Relaxed structures from a DFT study of these cases:
- H2 adsorbed on a full inhibitor layer of HCOOH (bound by HCOOH → CHO2* + ½ H2; 6.7 per nm²) on bare Cu(111)
- the reaction CHO2* + H2 → HCOOH + H* at a full inhibitor layer of HCOOH (bound by HCOOH → CHO2* + ½ H2; 6.7 per nm²) on bare Cu(111)

They can include metastable forms and reference structures, such as a clean host or a free molecule. Learned potentials proposed many of the starting structures, and made any amorphous part.

A slab (C10Cu108H10O20), relaxed in r2SCAN+rVV10 with the first 54 atoms held:
148
Lattice="13.0813 0 0 -6.5407 11.3288 0 0 0 25" pbc="T T F"
Cu 2.907 0 6
Cu 7.267 0 6
Cu 11.628 0 6
Cu 0.727 1.259 6
Cu 5.087 1.259 6
Cu 9.448 1.259 6
Cu -1.454 2.518 6
Cu 2.907 2.518 6
Cu 7.267 2.518 6
Cu 0.727 3.776 6
Cu 5.087 3.776 6
Cu 9.448 3.776 6
Cu -1.454 5.035 6
Cu 2.907 5.035 6
Cu 7.267 5.035 6
Cu -3.634 6.294 6
Cu 0.727 6.294 6
Cu 5.087 6.294 6
Cu -1.454 7.553 6
Cu 2.907 7.553 6
Cu 7.267 7.553 6
Cu -3.634 8.811 6
Cu 0.727 8.811 6
Cu 5.087 8.811 6
Cu -5.814 10.07 6
Cu -1.453 10.07 6
Cu 2.907 10.07 6
Cu 1.454 0 8.056
Cu 5.814 0 8.056
Cu 10.174 0 8.056
Cu -0.727 1.259 8.056
Cu 3.634 1.259 8.056
Cu 7.994 1.259 8.056
Cu 1.454 2.518 8.056
Cu 5.814 2.518 8.056
Cu 10.174 2.518 8.056
Cu -0.727 3.776 8.056
Cu 3.634 3.776 8.056
Cu 7.994 3.776 8.056
Cu -2.907 5.035 8.056
Cu 1.454 5.035 8.056
Cu 5.814 5.035 8.056
Cu -0.727 6.294 8.056
Cu 3.634 6.294 8.056
Cu 7.994 6.294 8.056
Cu -2.907 7.553 8.056
Cu 1.454 7.553 8.056
Cu 5.814 7.553 8.056
Cu -5.087 8.811 8.056
Cu -0.727 8.811 8.056
Cu 3.634 8.811 8.056
Cu -2.907 10.07 8.056
Cu 1.454 10.07 8.056
Cu 5.814 10.07 8.056
Cu 2.155 1.241 10.09
Cu 6.531 1.234 10.134
Cu 10.893 1.24 10.085
Cu -0.025 2.501 10.116
Cu 4.364 2.507 10.089
Cu 8.724 2.497 10.121
Cu 6.535 3.731 10.08
Cu 2.151 3.765 10.08
Cu 10.897 3.769 10.111
Cu -0.006 5.025 10.142
Cu 4.339 5.019 10.11
Cu 8.69 5.02 10.082
Cu -2.181 6.284 10.129
Cu 2.17 6.27 10.129
Cu 6.51 6.281 10.095
Cu 8.719 7.525 10.109
Cu 4.35 7.552 10.085
Cu -2.188 8.79 10.13
Cu 2.164 8.796 10.137
Cu 6.537 8.789 10.108
Cu -4.339 10.07 10.104
Cu 4.35 10.065 10.099
Cu -2.176 11.31 10.133
Cu 2.149 11.306 10.088
Cu 6.555 11.289 10.084
Cu -0.019 7.533 10.164
Cu -0.013 10.033 10.153
Cu 2.891 2.498 12.036
Cu 0.706 1.221 12.13
Cu 9.457 1.21 12.104
Cu 11.539 2.515 12.141
Cu 0.696 3.698 12.147
Cu 5.088 3.758 12.123
Cu 9.403 3.782 12.113
Cu 2.885 4.95 12.149
Cu -1.431 5.019 12.148
Cu 7.182 5.008 12.067
Cu 9.396 6.245 12.125
Cu 5.015 6.311 12.119
Cu 2.924 7.538 12.121
Cu 7.222 7.465 12.125
Cu -3.675 8.787 12.119
Cu 5.1 8.852 12.118
Cu -5.77 10.013 12.121
Cu 2.917 10.077 12.125
Cu 0.677 11.3 12.148
Cu 5.148 11.307 12.074
Cu 2.895 0.04 12.154
Cu 5.087 1.291 12.154
Cu 7.32 2.475 12.154
Cu 0.737 6.263 12.18
Cu -1.514 7.539 12.209
Cu 0.755 8.776 12.221
Cu -1.489 10.052 12.172
O 12.748 0.487 13.835
O 6.11 4.516 13.829
O 9.312 5.096 13.876
O 3.942 6.976 13.908
O -4.7 9.341 13.91
O 3.021 11.212 13.875
O 2.786 0.727 14.038
O 3.003 4.238 14.026
O 7.338 0.022 14.119
O 4.867 1.58 14.096
O 11.345 2.212 14.124
O 7.504 2.786 14.136
O 0.912 3.409 14.093
O -1.545 4.973 14.118
O 0.935 6.334 14.134
O 7.344 7.366 14.13
O 4.987 8.948 14.126
O -1.68 9.982 14.128
O -1.878 7.744 14.17
O 1.116 8.574 14.181
C 12.057 1.288 14.55
C 3.803 1.184 14.623
C 6.797 3.719 14.552
C 1.982 3.793 14.617
C -2.695 5.018 14.568
C 4.467 7.914 14.586
C 7.863 8.4 14.588
C 1.948 11.303 14.567
C 1.084 7.431 14.711
C -1.837 8.885 14.702
H 12.105 1.123 15.635
H 6.752 3.896 15.635
H 8.624 0.02 15.657
H 3.739 1.263 15.72
H 2.05 3.716 15.713
H -2.829 4.983 15.658
H 4.45 7.788 15.679
H 7.886 8.523 15.682
H 1.202 7.398 15.806
H -1.954 8.916 15.798

A slab (C10Cu108H12O20), relaxed in r2SCAN+rVV10 with the first 54 atoms held:
150
Lattice="13.0813 0 0 -6.5407 11.3288 0 0 0 25" pbc="T T F"
Cu 2.907 0 6
Cu 7.267 0 6
Cu 11.628 0 6
Cu 0.727 1.259 6
Cu 5.087 1.259 6
Cu 9.448 1.259 6
Cu -1.454 2.518 6
Cu 2.907 2.518 6
Cu 7.267 2.518 6
Cu 0.727 3.776 6
Cu 5.087 3.776 6
Cu 9.448 3.776 6
Cu -1.454 5.035 6
Cu 2.907 5.035 6
Cu 7.267 5.035 6
Cu -3.634 6.294 6
Cu 0.727 6.294 6
Cu 5.087 6.294 6
Cu -1.454 7.553 6
Cu 2.907 7.553 6
Cu 7.267 7.553 6
Cu -3.634 8.811 6
Cu 0.727 8.811 6
Cu 5.087 8.811 6
Cu -5.814 10.07 6
Cu -1.453 10.07 6
Cu 2.907 10.07 6
Cu 1.454 0 8.056
Cu 5.814 0 8.056
Cu 10.174 0 8.056
Cu -0.727 1.259 8.056
Cu 3.634 1.259 8.056
Cu 7.994 1.259 8.056
Cu 1.454 2.518 8.056
Cu 5.814 2.518 8.056
Cu 10.174 2.518 8.056
Cu -0.727 3.776 8.056
Cu 3.634 3.776 8.056
Cu 7.994 3.776 8.056
Cu -2.907 5.035 8.056
Cu 1.454 5.035 8.056
Cu 5.814 5.035 8.056
Cu -0.727 6.294 8.056
Cu 3.634 6.294 8.056
Cu 7.994 6.294 8.056
Cu -2.907 7.553 8.056
Cu 1.454 7.553 8.056
Cu 5.814 7.553 8.056
Cu -5.087 8.811 8.056
Cu -0.727 8.811 8.056
Cu 3.634 8.811 8.056
Cu -2.907 10.07 8.056
Cu 1.454 10.07 8.056
Cu 5.814 10.07 8.056
Cu 2.155 1.241 10.088
Cu 6.532 1.234 10.134
Cu 10.893 1.239 10.085
Cu -0.025 2.501 10.115
Cu 4.364 2.507 10.089
Cu 8.724 2.497 10.122
Cu 6.535 3.731 10.08
Cu 2.152 3.765 10.08
Cu 10.897 3.769 10.111
Cu -0.006 5.024 10.143
Cu 4.338 5.018 10.11
Cu 8.69 5.02 10.082
Cu -2.181 6.284 10.129
Cu 2.17 6.27 10.131
Cu 6.51 6.281 10.095
Cu 8.719 7.525 10.109
Cu 4.35 7.552 10.085
Cu -2.188 8.79 10.13
Cu 2.164 8.796 10.138
Cu 6.537 8.788 10.108
Cu -4.339 10.07 10.104
Cu 4.349 10.064 10.099
Cu -2.175 11.309 10.132
Cu 2.149 11.306 10.089
Cu 6.555 11.288 10.085
Cu -0.019 7.533 10.165
Cu -0.013 10.032 10.154
Cu 2.891 2.496 12.034
Cu 2.895 0.038 12.15
Cu 0.705 1.22 12.128
Cu 9.457 1.21 12.105
Cu 11.54 2.513 12.14
Cu 0.697 3.697 12.148
Cu 5.088 3.757 12.124
Cu 9.403 3.782 12.114
Cu -1.43 5.018 12.148
Cu 7.183 5.007 12.066
Cu 9.397 6.245 12.125
Cu 5.015 6.31 12.119
Cu 2.925 7.538 12.123
Cu 7.222 7.465 12.124
Cu -3.676 8.787 12.12
Cu 5.1 8.851 12.118
Cu -5.772 10.011 12.123
Cu 2.917 10.076 12.126
Cu 0.676 11.298 12.148
Cu 5.148 11.306 12.075
Cu 5.087 1.29 12.153
Cu 7.32 2.474 12.153
Cu 2.886 4.948 12.152
Cu 0.737 6.263 12.181
Cu -1.516 7.539 12.209
Cu 0.754 8.775 12.222
Cu -1.49 10.05 12.172
O 12.758 0.494 13.839
O 6.105 4.513 13.829
O 9.313 5.088 13.874
O 3.938 6.98 13.907
O -4.718 9.349 13.915
O 3.019 11.212 13.873
O 2.788 0.73 14.031
O 3.002 4.238 14.03
O 7.337 0.021 14.12
O 4.87 1.579 14.097
O 11.343 2.21 14.12
O 7.502 2.785 14.135
O 0.912 3.406 14.094
O -1.544 4.973 14.118
O 0.933 6.333 14.135
O 7.347 7.361 14.127
O 4.992 8.947 14.127
O -1.687 9.982 14.129
O -1.887 7.745 14.17
O 1.111 8.573 14.182
C 3.806 1.183 14.622
C 12.059 1.291 14.55
C 6.795 3.718 14.551
C 1.981 3.79 14.619
C -2.695 5.014 14.567
C 4.467 7.915 14.585
C 7.858 8.398 14.59
C 1.947 11.303 14.567
C 1.079 7.431 14.712
C -1.847 8.885 14.703
H 12.103 1.128 15.635
H 6.752 3.895 15.634
H 8.625 0.021 15.656
H 3.739 1.253 15.719
H 2.049 3.709 15.715
H -2.83 4.98 15.657
H 4.45 7.787 15.679
H 7.883 8.516 15.684
H 1.196 7.398 15.808
H -1.971 8.917 15.798
H -5.091 11.197 15.998
H -5.189 11.163 16.737

A slab (C10Cu108H12O20), relaxed in r2SCAN+rVV10 with the first 54 atoms held:
150
Lattice="13.0813 0 0 -6.5407 11.3288 0 0 0 25" pbc="T T F"
Cu 2.907 0 6
Cu 7.267 0 6
Cu 11.628 0 6
Cu 0.727 1.259 6
Cu 5.087 1.259 6
Cu 9.448 1.259 6
Cu -1.454 2.518 6
Cu 2.907 2.518 6
Cu 7.267 2.518 6
Cu 0.727 3.776 6
Cu 5.087 3.776 6
Cu 9.448 3.776 6
Cu -1.454 5.035 6
Cu 2.907 5.035 6
Cu 7.267 5.035 6
Cu -3.634 6.294 6
Cu 0.727 6.294 6
Cu 5.087 6.294 6
Cu -1.454 7.553 6
Cu 2.907 7.553 6
Cu 7.267 7.553 6
Cu -3.634 8.811 6
Cu 0.727 8.811 6
Cu 5.087 8.811 6
Cu -5.814 10.07 6
Cu -1.453 10.07 6
Cu 2.907 10.07 6
Cu 1.454 0 8.056
Cu 5.814 0 8.056
Cu 10.174 0 8.056
Cu -0.727 1.259 8.056
Cu 3.634 1.259 8.056
Cu 7.994 1.259 8.056
Cu 1.454 2.518 8.056
Cu 5.814 2.518 8.056
Cu 10.174 2.518 8.056
Cu -0.727 3.776 8.056
Cu 3.634 3.776 8.056
Cu 7.994 3.776 8.056
Cu -2.907 5.035 8.056
Cu 1.454 5.035 8.056
Cu 5.814 5.035 8.056
Cu -0.727 6.294 8.056
Cu 3.634 6.294 8.056
Cu 7.994 6.294 8.056
Cu -2.907 7.553 8.056
Cu 1.454 7.553 8.056
Cu 5.814 7.553 8.056
Cu -5.087 8.811 8.056
Cu -0.727 8.811 8.056
Cu 3.634 8.811 8.056
Cu -2.907 10.07 8.056
Cu 1.454 10.07 8.056
Cu 5.814 10.07 8.056
Cu 2.15 1.244 10.085
Cu 6.531 1.235 10.133
Cu 10.896 1.239 10.087
Cu -0.022 2.509 10.12
Cu 4.362 2.506 10.088
Cu 8.724 2.495 10.12
Cu 6.534 3.73 10.08
Cu 2.152 3.776 10.084
Cu 10.899 3.768 10.111
Cu -0.003 5.03 10.145
Cu 4.331 5.009 10.092
Cu 8.694 5.016 10.081
Cu -2.179 6.283 10.127
Cu 6.528 6.279 10.071
Cu 8.722 7.526 10.104
Cu 4.339 7.557 10.087
Cu -2.187 8.794 10.125
Cu 6.534 8.788 10.107
Cu -4.342 10.073 10.102
Cu 4.347 10.063 10.107
Cu -2.178 11.313 10.13
Cu 2.152 11.301 10.092
Cu 6.552 11.289 10.088
Cu 2.177 6.286 10.157
Cu -0.02 7.536 10.162
Cu 2.163 8.791 10.162
Cu -0.013 10.034 10.151
Cu 2.886 2.507 12.027
Cu 5.043 6.294 12.038
Cu 2.888 0.047 12.147
Cu 0.699 1.227 12.129
Cu 9.46 1.209 12.104
Cu 11.545 2.516 12.143
Cu 5.081 3.763 12.123
Cu 9.405 3.776 12.114
Cu 7.185 5 12.065
Cu 9.394 6.241 12.119
Cu 7.225 7.455 12.117
Cu -3.68 8.79 12.111
Cu 5.105 8.822 12.125
Cu -5.774 10.012 12.121
Cu 2.912 10.079 12.142
Cu 0.675 11.305 12.143
Cu 5.144 11.295 12.082
Cu 5.081 1.298 12.155
Cu 7.318 2.476 12.153
Cu 0.713 3.711 12.155
Cu -1.43 5.019 12.153
Cu 2.911 4.977 12.17
Cu 0.73 6.276 12.18
Cu -1.531 7.543 12.204
Cu 2.955 7.536 12.204
Cu 0.733 8.784 12.222
Cu -1.501 10.064 12.167
O 12.755 0.504 13.833
O 6.106 4.536 13.831
O 9.292 5.067 13.86
O -4.772 9.382 13.895
O 2.998 11.156 13.912
O 2.755 0.76 14.019
O 7.315 0.046 14.108
O 4.834 1.618 14.094
O 11.341 2.219 14.126
O 7.479 2.789 14.132
O 0.965 3.449 14.094
O 2.994 4.429 14.08
O -1.567 4.978 14.124
O 0.816 6.365 14.126
O 3.496 7.398 14.139
O 7.382 7.353 14.116
O -2.009 7.771 14.147
O 5.081 8.988 14.099
O -1.749 10.004 14.117
O 0.879 8.609 14.191
C 12.06 1.299 14.55
C 3.763 1.229 14.613
C 6.775 3.722 14.553
C 1.99 3.92 14.643
C -2.722 5.012 14.564
C 7.835 8.418 14.574
C 1.916 11.296 14.579
C 0.893 7.466 14.712
C 4.315 8.182 14.679
C -1.944 8.91 14.685
H 12.109 1.132 15.634
H 6.716 3.881 15.637
H 8.569 0.03 15.67
H 3.682 1.325 15.707
H 2.026 3.861 15.741
H -2.866 4.988 15.653
H 7.84 8.547 15.667
H 0.975 7.429 15.81
H 4.369 8.153 15.778
H -2.079 8.941 15.778
H 6.494 6.34 16.247
H 6.377 6.282 16.981

A slab (C10Cu108H10O20), relaxed in r2SCAN+rVV10 with the first 54 atoms held:
148
Lattice="13.0813 0 0 -6.5407 11.3288 0 0 0 25" pbc="T T F"
Cu 2.907 0 6
Cu 7.267 0 6
Cu 11.628 0 6
Cu 0.727 1.259 6
Cu 5.087 1.259 6
Cu 9.448 1.259 6
Cu -1.454 2.518 6
Cu 2.907 2.518 6
Cu 7.267 2.518 6
Cu 0.727 3.776 6
Cu 5.087 3.776 6
Cu 9.448 3.776 6
Cu -1.454 5.035 6
Cu 2.907 5.035 6
Cu 7.267 5.035 6
Cu -3.634 6.294 6
Cu 0.727 6.294 6
Cu 5.087 6.294 6
Cu -1.454 7.553 6
Cu 2.907 7.553 6
Cu 7.267 7.553 6
Cu -3.634 8.811 6
Cu 0.727 8.811 6
Cu 5.087 8.811 6
Cu -5.814 10.07 6
Cu -1.453 10.07 6
Cu 2.907 10.07 6
Cu 1.454 0 8.056
Cu 5.814 0 8.056
Cu 10.174 0 8.056
Cu -0.727 1.259 8.056
Cu 3.634 1.259 8.056
Cu 7.994 1.259 8.056
Cu 1.454 2.518 8.056
Cu 5.814 2.518 8.056
Cu 10.174 2.518 8.056
Cu -0.727 3.776 8.056
Cu 3.634 3.776 8.056
Cu 7.994 3.776 8.056
Cu -2.907 5.035 8.056
Cu 1.454 5.035 8.056
Cu 5.814 5.035 8.056
Cu -0.727 6.294 8.056
Cu 3.634 6.294 8.056
Cu 7.994 6.294 8.056
Cu -2.907 7.553 8.056
Cu 1.454 7.553 8.056
Cu 5.814 7.553 8.056
Cu -5.087 8.811 8.056
Cu -0.727 8.811 8.056
Cu 3.634 8.811 8.056
Cu -2.907 10.07 8.056
Cu 1.454 10.07 8.056
Cu 5.814 10.07 8.056
Cu 2.138 1.243 10.087
Cu 6.526 1.217 10.091
Cu 10.905 1.237 10.077
Cu -0.024 2.511 10.123
Cu 4.343 2.504 10.087
Cu 8.726 2.514 10.076
Cu 6.517 3.749 10.063
Cu -2.174 3.774 10.117
Cu 2.157 3.765 10.106
Cu 4.324 5.021 10.103
Cu 8.694 5.024 10.078
Cu -2.169 6.287 10.128
Cu 6.52 6.279 10.088
Cu 4.344 7.538 10.123
Cu 8.724 7.526 10.096
Cu -2.179 8.796 10.118
Cu 6.533 8.784 10.105
Cu -4.349 10.07 10.094
Cu 4.34 10.053 10.12
Cu -2.184 11.309 10.114
Cu 2.164 11.29 10.09
Cu 6.543 11.281 10.093
Cu -0.001 5.033 10.153
Cu 2.173 6.288 10.167
Cu -0.014 7.543 10.164
Cu 2.17 8.793 10.177
Cu -0.005 10.044 10.162
Cu 9.438 1.265 12.039
Cu 2.893 0.026 12.126
Cu 0.665 1.215 12.127
Cu 5.121 1.28 12.113
Cu 2.86 2.468 12.077
Cu 7.289 2.491 12.056
Cu 5.062 3.701 12.098
Cu 9.391 3.752 12.11
Cu 7.247 4.955 12.082
Cu 9.415 6.246 12.105
Cu 5.039 6.298 12.116
Cu 7.26 7.461 12.107
Cu -3.665 8.803 12.092
Cu 5.118 8.812 12.127
Cu -5.775 10.017 12.124
Cu 5.106 11.297 12.095
Cu 7.269 0.017 12.162
Cu 11.535 2.511 12.152
Cu 0.692 3.71 12.161
Cu -1.437 5.023 12.176
Cu 2.884 4.962 12.173
Cu 0.719 6.294 12.189
Cu 2.943 7.544 12.225
Cu -1.529 7.56 12.207
Cu 0.725 8.812 12.221
Cu -1.481 10.088 12.163
Cu 2.921 10.113 12.195
O 5.795 5.019 13.5
O 9.24 4.99 13.794
O 12.755 0.515 13.854
O 2.816 1.105 13.897
O -4.812 9.461 13.906
O 7.491 0.291 14.091
O 4.987 1.653 14.058
O 11.268 2.169 14.133
O 0.903 3.518 14.106
O 2.942 4.474 14.102
O 0.763 6.421 14.132
O 7.484 7.368 14.096
O -2.076 7.841 14.135
O 5.172 8.889 14.091
O -1.792 10.073 14.111
O 2.986 10.662 14.125
O -1.634 4.991 14.159
O 3.403 7.508 14.174
O 0.766 8.667 14.189
C 3.875 1.384 14.547
C 12.023 1.279 14.565
C -2.806 4.971 14.552
C 7.875 8.451 14.571
C 1.925 3.982 14.661
C 0.798 7.527 14.716
C 4.298 8.222 14.69
C -2.005 8.978 14.675
C 1.981 11.201 14.663
C 5.933 4.855 14.825
O 6.668 4.057 15.332
H 5.278 5.541 15.385
H 3.782 1.409 15.642
H 10.074 4.93 15.63
H 12.066 1.114 15.65
H 7.902 8.549 15.666
H 8.562 0.003 15.755
H 1.951 3.936 15.76
H 0.852 7.497 15.815
H 4.322 8.257 15.791
H -2.155 9.009 15.766

A slab (C9Cu108H10O18), relaxed in r2SCAN+rVV10 with the first 54 atoms held:
145
Lattice="13.0813 0 0 -6.5407 11.3288 0 0 0 25" pbc="T T F"
Cu 2.907 0 6
Cu 7.267 0 6
Cu 11.628 0 6
Cu 0.727 1.259 6
Cu 5.087 1.259 6
Cu 9.448 1.259 6
Cu -1.454 2.518 6
Cu 2.907 2.518 6
Cu 7.267 2.518 6
Cu 0.727 3.776 6
Cu 5.087 3.776 6
Cu 9.448 3.776 6
Cu -1.454 5.035 6
Cu 2.907 5.035 6
Cu 7.267 5.035 6
Cu -3.634 6.294 6
Cu 0.727 6.294 6
Cu 5.087 6.294 6
Cu -1.454 7.553 6
Cu 2.907 7.553 6
Cu 7.267 7.553 6
Cu -3.634 8.811 6
Cu 0.727 8.811 6
Cu 5.087 8.811 6
Cu -5.814 10.07 6
Cu -1.453 10.07 6
Cu 2.907 10.07 6
Cu 1.454 0 8.056
Cu 5.814 0 8.056
Cu 10.174 0 8.056
Cu -0.727 1.259 8.056
Cu 3.634 1.259 8.056
Cu 7.994 1.259 8.056
Cu 1.454 2.518 8.056
Cu 5.814 2.518 8.056
Cu 10.174 2.518 8.056
Cu -0.727 3.776 8.056
Cu 3.634 3.776 8.056
Cu 7.994 3.776 8.056
Cu -2.907 5.035 8.056
Cu 1.454 5.035 8.056
Cu 5.814 5.035 8.056
Cu -0.727 6.294 8.056
Cu 3.634 6.294 8.056
Cu 7.994 6.294 8.056
Cu -2.907 7.553 8.056
Cu 1.454 7.553 8.056
Cu 5.814 7.553 8.056
Cu -5.087 8.811 8.056
Cu -0.727 8.811 8.056
Cu 3.634 8.811 8.056
Cu -2.907 10.07 8.056
Cu 1.454 10.07 8.056
Cu 5.814 10.07 8.056
Cu 2.143 1.243 10.093
Cu 6.532 1.223 10.111
Cu 10.894 1.239 10.093
Cu -0.028 2.512 10.122
Cu 4.343 2.492 10.069
Cu 8.723 2.507 10.055
Cu 6.529 3.742 10.061
Cu 2.154 3.773 10.102
Cu 10.894 3.767 10.131
Cu -0.003 5.031 10.147
Cu 4.315 5.02 10.079
Cu 8.717 5.018 10.075
Cu -2.175 6.287 10.136
Cu 6.533 6.291 10.07
Cu 8.724 7.527 10.11
Cu 4.339 7.552 10.101
Cu -2.182 8.796 10.128
Cu 6.537 8.787 10.111
Cu -4.343 10.073 10.102
Cu 4.34 10.055 10.118
Cu -2.179 11.311 10.124
Cu 2.163 11.302 10.103
Cu 6.546 11.285 10.089
Cu 2.175 6.289 10.167
Cu -0.017 7.54 10.166
Cu 2.169 8.793 10.176
Cu -0.003 10.04 10.162
Cu 2.903 0.045 12.144
Cu 0.685 1.218 12.123
Cu 5.113 1.314 12.131
Cu 9.418 1.284 12.088
Cu 2.886 2.492 12.057
Cu 7.272 2.528 12.105
Cu 5.095 3.761 12.061
Cu 7.181 4.988 12.055
Cu 5.073 6.239 12.058
Cu 9.399 6.227 12.123
Cu 7.232 7.434 12.136
Cu -3.676 8.793 12.11
Cu 5.117 8.801 12.122
Cu -5.777 10.017 12.121
Cu 5.106 11.3 12.087
Cu 7.241 0.001 12.17
Cu 11.561 2.512 12.168
Cu 0.717 3.716 12.16
Cu 9.367 3.767 12.158
Cu -1.444 5.012 12.16
Cu 2.937 4.967 12.19
Cu 0.731 6.275 12.184
Cu 2.971 7.529 12.219
Cu -1.527 7.552 12.211
Cu 0.735 8.793 12.224
Cu -1.486 10.082 12.166
Cu 2.917 10.117 12.184
H 8.677 2.496 13.063
O 12.798 0.48 13.829
O 9.271 5.202 13.908
O -4.756 9.421 13.879
O 2.82 0.944 13.965
O 7.409 0.167 14.118
O 4.949 1.656 14.076
O 0.954 3.472 14.097
O 2.99 4.437 14.105
O -1.592 4.971 14.126
O 0.807 6.377 14.126
O 7.425 7.382 14.13
O -2.022 7.814 14.146
O 5.158 8.926 14.081
O -1.752 10.047 14.114
O 2.97 10.693 14.103
O 11.352 2.161 14.151
O 3.454 7.466 14.16
O 0.811 8.622 14.19
C 12.085 1.245 14.561
C 3.858 1.323 14.583
C -2.739 5.069 14.586
C 7.868 8.454 14.573
C 1.975 3.936 14.657
C 0.851 7.48 14.713
C 4.328 8.202 14.68
C -1.951 8.952 14.682
C 1.93 11.135 14.666
H 12.128 1.052 15.642
H 3.776 1.386 15.678
H -2.862 5.028 15.677
H 7.886 8.595 15.664
H 1.997 3.881 15.756
H 0.92 7.446 15.811
H 4.375 8.205 15.78
H -2.086 8.985 15.775
H 1.974 11.225 15.762

A slab (C9Cu108H10O18), relaxed in r2SCAN+rVV10 with the first 54 atoms held:
145
Lattice="13.0813 0 0 -6.5407 11.3288 0 0 0 25" pbc="T T F"
Cu 2.907 0 6
Cu 7.267 0 6
Cu 11.628 0 6
Cu 0.727 1.259 6
Cu 5.087 1.259 6
Cu 9.448 1.259 6
Cu -1.454 2.518 6
Cu 2.907 2.518 6
Cu 7.267 2.518 6
Cu 0.727 3.776 6
Cu 5.087 3.776 6
Cu 9.448 3.776 6
Cu -1.454 5.035 6
Cu 2.907 5.035 6
Cu 7.267 5.035 6
Cu -3.634 6.294 6
Cu 0.727 6.294 6
Cu 5.087 6.294 6
Cu -1.454 7.552 6
Cu 2.907 7.552 6
Cu 7.267 7.552 6
Cu -3.634 8.811 6
Cu 0.727 8.811 6
Cu 5.087 8.811 6
Cu -5.814 10.07 6
Cu -1.454 10.07 6
Cu 2.907 10.07 6
Cu 1.454 0 8.056
Cu 5.814 0 8.056
Cu 10.174 0 8.056
Cu -0.727 1.259 8.056
Cu 3.634 1.259 8.056
Cu 7.994 1.259 8.056
Cu 1.454 2.518 8.056
Cu 5.814 2.518 8.056
Cu 10.174 2.518 8.056
Cu -0.727 3.776 8.056
Cu 3.634 3.776 8.056
Cu 7.994 3.776 8.056
Cu -2.907 5.035 8.056
Cu 1.454 5.035 8.056
Cu 5.814 5.035 8.056
Cu -0.727 6.294 8.056
Cu 3.634 6.294 8.056
Cu 7.994 6.294 8.056
Cu -2.907 7.552 8.056
Cu 1.454 7.552 8.056
Cu 5.814 7.552 8.056
Cu -5.087 8.811 8.056
Cu -0.727 8.811 8.056
Cu 3.634 8.811 8.056
Cu -2.907 10.07 8.056
Cu 1.454 10.07 8.056
Cu 5.814 10.07 8.056
Cu 2.141 1.246 10.094
Cu 6.534 1.224 10.108
Cu 10.894 1.24 10.094
Cu -0.028 2.514 10.122
Cu 4.338 2.493 10.075
Cu 8.725 2.508 10.057
Cu 6.528 3.742 10.062
Cu 2.157 3.767 10.113
Cu 10.894 3.769 10.133
Cu -0.002 5.032 10.149
Cu 4.314 5.021 10.08
Cu 8.716 5.018 10.076
Cu -2.175 6.289 10.137
Cu 6.533 6.292 10.073
Cu 8.723 7.527 10.11
Cu 4.338 7.552 10.102
Cu -2.181 8.797 10.127
Cu 6.536 8.786 10.112
Cu -4.344 10.073 10.097
Cu 4.341 10.054 10.119
Cu -2.176 11.313 10.12
Cu 2.164 11.302 10.103
Cu 6.545 11.285 10.089
Cu 2.175 6.288 10.169
Cu -0.016 7.54 10.167
Cu 2.169 8.793 10.176
Cu -0.002 10.041 10.161
Cu 2.903 0.032 12.128
Cu 0.675 1.216 12.121
Cu 5.124 1.315 12.126
Cu 9.419 1.284 12.089
Cu 2.882 2.478 12.084
Cu 7.274 2.531 12.103
Cu 5.094 3.762 12.061
Cu 7.18 4.99 12.057
Cu 5.073 6.239 12.06
Cu 9.398 6.229 12.122
Cu 7.233 7.437 12.141
Cu -3.676 8.794 12.104
Cu 5.117 8.8 12.125
Cu -5.777 10.018 12.119
Cu 5.103 11.299 12.089
Cu 7.245 0.001 12.169
Cu 11.559 2.514 12.167
Cu 0.713 3.719 12.161
Cu 9.367 3.768 12.162
Cu -1.447 5.017 12.163
Cu 2.937 4.964 12.194
Cu 0.729 6.279 12.186
Cu 2.97 7.528 12.221
Cu -1.528 7.557 12.213
Cu 0.733 8.797 12.223
Cu -1.486 10.087 12.163
Cu 2.918 10.115 12.184
H 8.676 2.496 13.063
O -0.279 0.494 13.837
O 2.828 1.089 13.903
O 9.262 5.197 13.905
O -4.768 9.454 13.883
O 7.421 0.179 14.115
O 4.991 1.66 14.086
O 11.348 2.169 14.149
O 0.934 3.501 14.101
O 2.977 4.451 14.112
O -1.6 4.986 14.13
O 0.797 6.393 14.129
O 7.441 7.402 14.134
O -2.031 7.834 14.147
O 5.159 8.922 14.084
O -1.776 10.069 14.11
O 2.977 10.69 14.103
O 3.443 7.477 14.165
O 0.799 8.638 14.19
C 12.084 1.258 14.564
C 3.878 1.373 14.563
C -2.748 5.076 14.587
C 7.87 8.48 14.577
C 1.955 3.963 14.662
C 0.838 7.496 14.714
C 4.322 8.207 14.684
C -1.97 8.974 14.681
C 1.939 11.14 14.664
H 12.124 1.069 15.645
H 3.774 1.385 15.657
H -2.874 5.04 15.678
H 7.891 8.618 15.668
H 1.97 3.916 15.762
H 0.905 7.464 15.812
H 4.368 8.212 15.784
H -2.109 9.008 15.773
H 1.983 11.232 15.761
